Relaxed surfaces of CaTiO3 (Pnma)

Miller indices refer to the conventional cell with roughly a = 5.4 Å, b = 7.6 Å, c = 5.4 Å. A slab's termination, or an adsorbate's site, needn't be the most stable one. Unless it was free, the lattice is the bulk crystal's, which may come from another functional.

A (121) slab (24 Ca, 72 O and 24 Ti atoms), relaxed in r2SCAN with the first 48 atoms held:
120
Lattice="7.6461 0 0 -0.1265 10.7967 0 0 0 30.9028" pbc="T T F"
O 7.433 1.105 12.536
O 4.101 4.282 12.494
O 0.34 6.506 12.533
O 4.186 9.577 12.596
O 7.347 3.866 12.908
O 4.226 1.542 12.968
O 3.547 6.937 12.971
O 7.431 9.162 13.011
O 1.909 10.768 13.667
Ca 1.813 8.205 13.965
Ca 5.57 8.158 14.012
O 1.978 4.933 14.102
Ti 0.063 5.368 14.102
Ti 3.886 5.368 14.102
O 5.795 5.803 14.102
Ti 0 10.767 14.102
Ti 3.823 10.767 14.102
Ca 5.96 2.532 14.239
Ca 2.202 2.579 14.192
O 5.737 10.765 14.537
O 0.342 1.575 15.193
O 4.226 3.8 15.232
O 3.547 9.195 15.236
O 0.426 6.871 15.295
O 3.587 1.159 15.608
O 7.433 4.23 15.67
O 3.671 6.455 15.71
O 0.34 9.632 15.667
O 5.795 8.061 16.366
Ca 1.811 5.451 16.711
Ca 5.699 5.498 16.664
O 5.864 2.227 16.801
Ti 0.126 2.662 16.801
Ti 3.95 2.662 16.801
O 2.035 3.096 16.801
Ti 0.063 8.06 16.801
Ti 3.886 8.06 16.801
Ca 2.074 10.622 16.938
Ca 5.962 10.669 16.891
O 1.978 8.059 17.236
O 0.466 1.093 17.932
O 7.433 6.488 17.935
O 4.101 9.665 17.892
O 4.312 4.164 17.994
O 7.347 9.249 18.307
O 3.673 1.523 18.37
O 7.558 3.748 18.409
O 4.226 6.925 18.366
O 3.728 1.682 7.736
O 7.517 3.659 7.774
O 3.887 7.088 7.766
O 7.468 9.067 7.752
O 1.914 5.296 8.302
Ca 5.644 2.722 8.638
Ca 1.905 2.8 8.552
Ti 3.83 0.24 8.749
O 5.837 0.324 8.678
Ca 1.958 8.114 8.689
O 1.887 10.479 8.653
Ti 7.522 10.504 8.741
Ti 0.053 5.123 8.758
Ti 3.748 5.642 8.76
Ca 5.787 7.911 8.809
O 5.731 5.398 8.899
O 0.184 7.015 9.737
O 3.639 3.753 9.782
O 4.065 9.17 9.784
O 0.421 1.554 9.853
O 3.455 6.516 10.316
O 3.678 1.036 10.378
O 0.294 4.309 10.365
O 7.338 9.688 10.361
O 5.802 2.661 10.973
Ca 1.784 0.06 11.327
Ca 5.692 0.118 11.297
Ti 0.067 2.605 11.385
Ti 3.893 2.746 11.385
O 5.743 7.64 11.375
Ti -0.017 7.988 11.377
Ti 3.793 8.159 11.367
O 1.908 8.51 11.382
Ca 5.937 5.28 11.469
Ca 2.055 5.234 11.61
O 1.986 2.695 11.82
O 2.027 5.335 19.082
Ca 1.958 2.796 19.293
Ca 5.722 2.75 19.434
Ti 4.03 0.042 19.526
O 5.916 0.39 19.527
Ti 0.12 5.284 19.517
Ti 3.945 5.424 19.518
O 1.978 10.317 19.521
Ti 0.093 10.668 19.535
Ca 5.967 7.911 19.605
Ca 2.229 7.97 19.576
O 5.857 5.369 19.93
O 3.718 3.721 20.538
O 0.335 6.994 20.524
O 4.195 9.139 20.542
O 0.558 1.514 20.587
O 3.591 6.476 21.05
O 0.374 4.277 21.121
O 7.467 9.657 21.119
O 3.829 1.015 21.166
O 5.928 2.632 22.003
Ca 5.872 0.119 22.094
Ti 0.265 2.388 22.143
Ti 3.96 2.907 22.144
O 5.822 7.706 22.225
Ti 0.183 7.79 22.154
Ti 4.011 8.322 22.162
Ca 1.929 10.713 22.213
Ca 6.014 5.308 22.264
O 1.999 8.348 22.25
Ca 2.108 5.23 22.351
O 2.099 2.734 22.601
O 0.125 0.942 23.137
O 4.142 4.371 23.129
O 0.285 6.348 23.167
O 4.064 9.76 23.151
